Relaxed surfaces of Ge10Te8MoSe4Na (P3m1)

Miller indices refer to the conventional cell with roughly a = 8.2 Å, c = 10.3 Å. A slab's termination, or an adsorbate's site, needn't be the most stable one. Unless it was free, the lattice is the bulk crystal's, which may come from another functional.

A (10-11) slab (40 Ge, 4 Mo, 4 Na, 16 Se and 32 Te atoms, net moment 11.8 μB), relaxed in r2SCAN+rVV10 with the first 24 atoms held:
96
Lattice="13.334 0 0 -5.0742 15.649 0 0 0 26.6079" pbc="T T F"
Se 0.408 0.132 12.898
Ge 1.373 2.573 12.9
Ge 0.085 6.547 12.9
Se -2.129 7.957 12.898
Ge -1.164 10.398 12.9
Ge -2.452 14.371 12.9
Ge 6.768 0.023 12.996
Ge 10.859 1.396 13.036
Ge 5.493 3.953 12.996
Ge 9.612 5.241 13.036
Ge 4.231 7.848 12.996
Ge 8.321 9.221 13.036
Ge 2.956 11.777 12.996
Ge 7.075 13.066 13.036
Te 4.326 1.403 13.149
Te 3.041 5.31 13.108
Te 1.789 9.227 13.149
Te 0.504 13.134 13.108
Se -0.88 4.038 13.21
Te 7.175 6.65 13.217
Se -3.417 11.863 13.21
Te 4.638 14.474 13.217
Te 8.448 2.739 13.304
Te 5.911 10.564 13.304
Te 0.201 0.088 7.594
Na 2.579 5.13 9.851
Na 0.044 13.006 9.95
Mo 0.314 0.093 10.159
Te 7.011 0.095 10.214
Te 5.711 4.034 10.241
Te 4.451 7.9 10.239
Te 3.192 11.863 10.213
Te 11.131 1.421 10.317
Te 9.884 5.421 10.299
Se 0.184 6.8 10.312
Te 8.651 9.236 10.301
Se -0.932 10.238 10.307
Te 7.313 13.201 10.312
Ge 3.834 1.249 10.431
Se 1.577 2.443 10.355
Ge 8.096 2.605 10.434
Mo -2.195 7.933 10.409
Ge 1.361 9.087 10.429
Ge 5.545 10.464 10.435
Se -2.363 14.606 10.355
Ge 6.908 6.555 10.499
Ge 4.378 14.399 10.483
Ge -1.125 3.93 10.655
Ge -3.676 11.806 10.654
Na 8.041 15.573 15.758
Ge 2.747 5.21 15.927
Na 10.623 7.768 15.915
Te 1.591 2.659 16.146
Te 5.817 3.988 16.147
Te 0.324 6.616 16.105
Te 4.515 8.015 16.139
Te -0.925 10.491 16.129
Ge 0.245 13.056 16.123
Te 7.071 0.194 16.185
Te 3.303 11.821 16.178
Te -2.209 14.426 16.153
Mo 8.338 2.732 16.258
Se 9.605 5.052 16.299
Se 8.214 9.381 16.308
Mo 5.821 10.506 16.258
Ge 4.06 1.31 16.399
Se 10.728 1.569 16.355
Ge 6.884 6.553 16.37
Ge 1.531 9.156 16.377
Se 7.076 12.843 16.375
Ge 4.36 14.392 16.367
Ge 11.935 3.871 16.463
Ge 9.412 11.697 16.476
Se 8.151 2.885 18.83
Ge 9.342 5.268 18.824
Ge 8.102 9.038 18.831
Se 5.761 10.265 18.836
Ge 10.847 1.128 18.857
Ge 1.334 2.622 18.888
Ge 5.765 3.799 18.892
Ge 0.143 6.517 18.874
Se 7.163 6.656 18.917
Ge 4.346 8.094 18.875
Ge -1.137 10.37 18.867
Ge 2.896 11.828 18.916
Ge 6.87 13.188 18.871
Ge -2.386 14.28 18.866
Se 4.666 14.468 18.945
Ge 1.679 15.627 18.932
Te 0.151 0.074 19.088
Te -2.21 7.849 19.123
Te 0.501 13.159 19.084
Te 4.407 1.392 19.162
Te -1.048 3.995 19.186
Te 1.857 9.299 19.151
Te -3.528 11.791 19.203

A (11-20) slab (30 Ge, 3 Mo, 3 Na, 12 Se and 24 Te atoms, net moment 9 μB), relaxed in r2SCAN+rVV10 with the first 34 atoms held:
72
Lattice="10.4946 0 0 0 14.247 0 0 0 27.2773" pbc="T T F"
Ge 3.302 1.167 11.547
Te 1.898 5.902 11.523
Ge 6.555 5.918 11.55
Te 8.682 1.199 11.603
Ge 10.203 3.556 11.591
Ge 3.302 8.29 11.618
Te 8.682 8.323 11.561
Ge 10.203 10.68 11.573
Te 1.898 13.025 11.642
Ge 6.555 13.041 11.615
Se 5.171 10.82 11.816
Ge 10.203 0.011 13.639
Te 1.845 2.375 13.639
Na 6.358 2.375 13.639
Te 8.682 4.725 13.639
Ge 3.302 4.79 13.639
Se 5.33 7.124 13.639
Ge 10.133 7.124 13.639
Ge 6.555 9.535 13.639
Te 1.898 9.567 13.639
Mo 3.57 11.873 13.639
Te 8.72 11.873 13.639
Se 5.171 13.977 13.639
Se 5.171 10.82 15.461
Te 1.898 13.025 15.636
Ge 3.302 1.167 15.73
Te 8.682 1.199 15.674
Ge 10.203 3.556 15.686
Ge 6.555 5.918 15.727
Ge 3.302 8.29 15.66
Te 8.682 8.323 15.716
Ge 10.203 10.68 15.704
Ge 6.555 13.041 15.663
Te 1.898 5.902 15.755
Te 8.669 8.356 7.433
Te 1.856 13.104 7.509
Ge 10.354 10.413 7.727
Ge 3.575 0.948 7.842
Se 5.162 3.715 7.783
Ge 6.687 5.722 7.872
Te 8.757 4.702 9.387
Ge 10.044 7.156 9.419
Te 1.869 9.425 9.391
Na 6.459 9.54 9.381
Se 5.311 0.097 9.523
Ge 6.553 2.376 9.544
Te 1.974 2.48 9.504
Ge 3.212 11.813 9.452
Te 8.838 11.889 9.482
Se 5.174 6.858 9.568
Ge 0.101 14.014 9.605
Mo 3.693 4.686 9.665
Se 5.197 3.652 11.357
Se 5.197 3.652 15.92
Mo 3.693 4.686 17.612
Ge 6.553 2.376 17.733
Se 5.174 6.858 17.709
Ge 0.101 14.014 17.672
Se 5.311 0.097 17.754
Te 1.974 2.48 17.773
Ge 3.212 11.813 17.826
Te 8.838 11.889 17.795
Te 8.757 4.702 17.891
Ge 10.044 7.156 17.858
Te 1.869 9.425 17.887
Na 6.459 9.54 17.897
Ge 3.575 0.948 19.435
Ge 6.687 5.722 19.406
Se 5.162 3.715 19.494
Ge 10.354 10.413 19.55
Te 8.669 8.356 19.844
Te 1.856 13.104 19.769

A (10-12) slab (30 Ge, 3 Mo, 3 Na, 12 Se and 24 Te atoms, net moment 9 μB), relaxed in r2SCAN+rVV10 with the first 24 atoms held:
72
Lattice="8.2255 0 0 0 17.695 0 0 0 27.0288" pbc="T T F"
Te 2.116 8.333 11.635
Te 6.11 8.333 11.635
Ge 0 10.061 12.106
Te 0 1.348 12.219
Te 4.113 1.345 12.174
Mo 4.113 10.253 12.297
Ge 2.065 3.188 12.706
Ge 6.16 3.188 12.706
Se 2.29 12.05 12.962
Se 5.935 12.05 12.962
Na 0 13.818 13.134
Ge 4.113 13.905 13.315
Te 4.113 5.406 13.725
Te 0 5.382 13.808
Ge 2.021 7.243 14.182
Ge 6.205 7.243 14.182
Te 2.035 16.143 14.308
Te 6.19 16.143 14.308
Ge 0 0.307 14.828
Ge 4.113 0.274 14.765
Se 4.113 9.508 14.835
Se 0 9.385 15.123
Ge 2.089 11.083 15.394
Ge 6.137 11.083 15.394
Te 1.966 14.04 7.482
Te 6.259 14.04 7.482
Te 4.113 7.036 8.13
Te 0 7.054 8.063
Ge 4.113 15.603 8.104
Mo 0 15.879 8.25
Se 1.798 0.084 8.727
Se 6.428 0.084 8.727
Ge 2.078 8.723 8.791
Ge 6.147 8.723 8.791
Na 4.113 1.887 8.912
Ge 0 1.735 9.426
Te 0 11.139 9.53
Te 4.113 11.153 9.611
Ge 2.049 12.925 10.011
Ge 6.177 12.925 10.011
Te 2.092 4.171 10.094
Te 6.134 4.171 10.094
Ge 0 5.942 10.554
Ge 4.113 5.962 10.724
Se 4.113 15.238 10.691
Se 0 15.308 10.666
Ge 2.088 16.88 11.125
Ge 6.138 16.88 11.125
Te 1.99 2.632 15.91
Te 6.236 2.632 15.91
Te 4.113 13.312 16.249
Te 0 13.291 16.263
Ge 4.113 4.326 16.494
Mo 0 4.57 16.542
Ge 2.047 15.17 16.86
Ge 6.179 15.17 16.86
Se 1.823 6.426 17.106
Se 6.403 6.426 17.106
Na 4.113 8.224 17.408
Ge 0 8.338 17.469
Te 0 17.307 17.897
Te 4.113 17.288 17.89
Ge 2.075 1.38 18.357
Ge 6.151 1.38 18.357
Te 2.099 10.5 18.546
Te 6.127 10.5 18.546
Ge 0 12.264 18.852
Ge 4.113 12.312 18.855
Se 0 3.903 19.071
Se 4.113 4.036 19.186
Ge 2.002 5.531 19.519
Ge 6.224 5.531 19.519
